Relaxed point defects in Lu5W2N5 (I4/mmm)

Each is one defect in a periodic cell, named by the atoms that it adds and removes. Nearby atoms may have rearranged, and its site needn't be the most stable one. Unless it was free, the lattice is the bulk crystal's, which may come from another functional.

O in place of one N atom (Lu45N44OW18), relaxed in r2SCAN:
108
Lattice="10.0593 0 0 -5.0297 -5.0297 14.7356 0 -20.1186 29.4713" pbc="T T T"
Lu 1.68 -1.677 4.701
Lu 5.032 -1.675 4.696
Lu 8.384 -1.677 4.701
W 0.002 -3.351 6.802
W 3.356 -3.352 6.802
W 6.708 -3.352 6.802
W 1.679 -5.028 7.935
W 5.032 -5.028 7.94
W 8.384 -5.028 7.935
Lu 0.002 -6.704 10.042
Lu 3.354 -6.706 10.036
Lu 6.709 -6.706 10.036
N -1.675 -5.028 10.033
N 1.679 -5.028 10.033
N 5.032 -5.028 10.052
Lu 5.032 -5.028 12.346
Lu 1.677 -8.384 12.38
Lu 5.032 -8.381 12.386
Lu 8.388 -8.384 12.38
N 0.002 -6.705 12.37
N 3.363 -6.697 12.383
N 6.7 -6.697 12.383
Lu -1.674 -5.028 12.386
Lu 1.679 -5.028 12.386
Lu 0.002 -10.058 14.737
Lu 3.355 -10.058 14.737
Lu 6.709 -10.058 14.736
N -1.682 -8.373 14.736
N 1.688 -8.373 14.736
N 5.032 -8.367 14.737
Lu -3.319 -6.737 14.736
Lu 0.002 -6.705 14.737
Lu 3.323 -6.737 14.736
N 0.002 -10.058 17.099
N 3.355 -10.058 17.102
N 6.709 -10.058 17.103
Lu -1.672 -8.384 17.093
Lu 1.677 -8.384 17.093
Lu 5.032 -8.381 17.087
N -3.359 -6.696 17.09
N 0.002 -6.705 17.103
N 3.364 -6.697 17.09
N 1.679 -11.735 19.438
N 5.032 -11.735 19.44
N 8.385 -11.735 19.439
Lu 0.002 -10.058 19.434
Lu 3.356 -10.058 19.431
Lu 6.708 -10.058 19.431
N -1.675 -8.381 19.438
N 1.679 -8.381 19.438
N 5.032 -8.381 19.44
W -1.674 -11.734 21.537
W 1.678 -11.734 21.537
W 5.032 -11.735 21.538
W 0.002 -13.411 22.671
W 3.356 -13.412 22.671
W 6.708 -13.411 22.671
N 0.002 -16.764 24.768
N 3.355 -16.765 24.77
N 6.709 -16.765 24.77
Lu -1.674 -15.088 24.777
Lu 1.678 -15.088 24.777
Lu 5.032 -15.088 24.774
N -3.35 -13.411 24.77
N 0.002 -13.411 24.768
N 3.355 -13.411 24.77
N 1.671 -18.449 27.119
N 5.032 -18.44 27.106
N 8.393 -18.449 27.119
Lu 0.002 -16.764 27.122
Lu 3.358 -16.762 27.116
Lu 6.706 -16.762 27.116
N -1.674 -15.088 27.106
N 1.679 -15.088 27.106
N 5.032 -15.088 27.109
O 0.004 -20.117 29.472
N 3.341 -20.117 29.472
N 6.723 -20.117 29.472
Lu -1.706 -18.409 29.472
Lu 1.71 -18.409 29.472
Lu 5.032 -18.441 29.472
N -3.342 -16.772 29.472
N 0.003 -16.779 29.472
N 3.348 -16.772 29.472
Lu 3.355 -20.117 31.823
Lu 6.709 -20.117 31.822
N -1.666 -18.449 31.826
N 1.67 -18.449 31.825
N 5.032 -18.441 31.838
Lu -3.353 -16.762 31.828
Lu 0.002 -16.764 31.822
Lu 3.358 -16.762 31.828
Lu 0.003 -20.117 31.863
N 0.002 -20.117 34.158
N 3.355 -20.117 34.176
N 6.709 -20.117 34.176
Lu -1.676 -18.439 34.172
Lu 1.68 -18.439 34.172
Lu 5.032 -18.441 34.167
W -3.35 -20.117 36.273
W 0.002 -20.117 36.269
W 3.355 -20.117 36.273
W -1.674 -21.794 37.407
W 1.678 -21.794 37.407
W 5.032 -21.794 37.407
Lu -3.35 -23.469 39.508
Lu 0.002 -23.471 39.513
Lu 3.354 -23.469 39.508
